Relaxed crystal structures

Tl5Nb2S4Br9 (Immm), relaxed in r2SCAN:
{"group": "Immm", "cell": {"a": 7.266, "b": 10.241, "c": 16.089}, "sites": [["Tl", "2a", 0, 0, 0], ["Tl", "8l", 0, 0.2831, 0.3342], ["Nb", "4j", 0.5, 0, 0.4106], ["S", "8n", 0.2447, 0.4018, 0], ["Br", "2b", 0, 0.5, 0.5], ["Br", "8l", 0, 0.2364, 0.1343], ["Br", "8m", 0.2514, 0, 0.2863]]}

NbSe2Br2 (C2/m), relaxed in r2SCAN:
{"group": "C2/m", "cell": {"a": 6.737, "b": 11.743, "c": 7.458, "beta": 111.58}, "sites": [["Nb", "4g", 0, 0.1255, 0], ["Se", "4i", 0.141, 0, 0.3149], ["Se", "4i", 0.3443, 0, 0.1283], ["Br", "8j", 0.7787, 0.2081, 0.2212]]}

NbBr4 (C2/m), relaxed in r2SCAN:
{"group": "C2/m", "cell": {"a": 13.43, "b": 7.205, "c": 9.68, "beta": 138.62}, "sites": [["Nb", "4g", 0, 0.2161, 0], ["Br", "4i", 0.0363, 0, 0.2469], ["Br", "4i", 0.031, 0.5, 0.2136], ["Br", "8j", 0.2738, 0.2447, 0.2448]]}

NbSeBr3 (P2/c), relaxed in r2SCAN:
{"group": "P2/c", "cell": {"a": 6.825, "b": 7.138, "c": 12.668, "beta": 98.37}, "sites": [["Nb", "4g", 0.9298, 0.1348, 0.3496], ["Se", "4g", 0.157, 0.3989, 0.2985], ["Br", "4g", 0.246, 0.9329, 0.3049], ["Br", "4g", 0.851, 0.8162, 0.4597], ["Br", "4g", 0.6391, 0.2794, 0.4228]]}

NbIBr3 (C2/m), relaxed in r2SCAN:
{"group": "C2/m", "cell": {"a": 13.769, "b": 7.383, "c": 10.334, "beta": 140.14}, "sites": [["Nb", "4g", 0, 0.2194, 0], ["I", "4i", 0.0235, 0, 0.2397], ["Br", "4i", 0.0174, 0.5, 0.1872], ["Br", "8j", 0.2789, 0.2433, 0.2633]]}

NbI2Br2 (C2/m), relaxed in r2SCAN:
{"group": "C2/m", "cell": {"a": 14.308, "b": 7.407, "c": 10.018, "beta": 138.64}, "sites": [["Nb", "4g", 0, 0.217, 0], ["Br", "4i", 0.0446, 0, 0.245], ["Br", "4i", 0.0384, 0.5, 0.2112], ["I", "8j", 0.2782, 0.2481, 0.2418]]}

NbIBr3 (P-1), relaxed in r2SCAN:
{"group": "P-1", "cell": {"a": 7.968, "b": 7.285, "c": 7.591, "alpha": 59.65, "beta": 79.71, "gamma": 61.18}, "sites": [["Nb", "2i", 0.0022, 0.214, 0.0021], ["Br", "2i", 0.8408, 0.9523, 0.2469], ["Br", "2i", 0.8624, 0.4626, 0.213], ["I", "2i", 0.3241, 0.941, 0.2594], ["Br", "2i", 0.2982, 0.4795, 0.224]]}

NbIBr2Cl (P-1), relaxed in r2SCAN:
{"group": "P-1", "cell": {"a": 7.966, "b": 7.211, "c": 7.585, "alpha": 59.47, "beta": 81.44, "gamma": 61.13}, "sites": [["Nb", "2i", 0.0042, 0.2116, 0.0039], ["Br", "2i", 0.8368, 0.9586, 0.2399], ["Br", "2i", 0.8591, 0.4644, 0.2072], ["I", "2i", 0.3297, 0.9255, 0.2736], ["Cl", "2i", 0.2742, 0.488, 0.2284]]}

NbSeIBr2 (P2/c), relaxed in r2SCAN:
{"group": "P2/c", "cell": {"a": 7.177, "b": 7.207, "c": 12.772, "beta": 97.31}, "sites": [["Nb", "4g", 0.9335, 0.1314, 0.3496], ["Se", "4g", 0.1499, 0.3919, 0.2961], ["Br", "4g", 0.2325, 0.9296, 0.3014], ["Br", "4g", 0.8636, 0.8156, 0.4625], ["I", "4g", 0.6233, 0.2792, 0.4262]]}

Nb2I2Br5Cl (P1), relaxed in r2SCAN:
{"group": "P1", "cell": {"a": 7.965, "b": 7.249, "c": 7.591, "alpha": 59.55, "beta": 80.24, "gamma": 61.11}, "sites": [["Nb", "1a", 0.003, 0.2128, 0.003], ["Nb", "1a", 0.9968, 0.7869, 0.9973], ["Br", "1a", 0.8393, 0.9537, 0.2452], ["Br", "1a", 0.1599, 0.0464, 0.7546], ["Br", "1a", 0.8625, 0.4617, 0.2126], ["Br", "1a", 0.1392, 0.5364, 0.7893], ["I", "1a", 0.3266, 0.9322, 0.264], ["I", "1a", 0.6734, 0.0636, 0.7357], ["Cl", "1a", 0.2778, 0.495, 0.2156], ["Br", "1a", 0.7025, 0.5248, 0.7714]]}
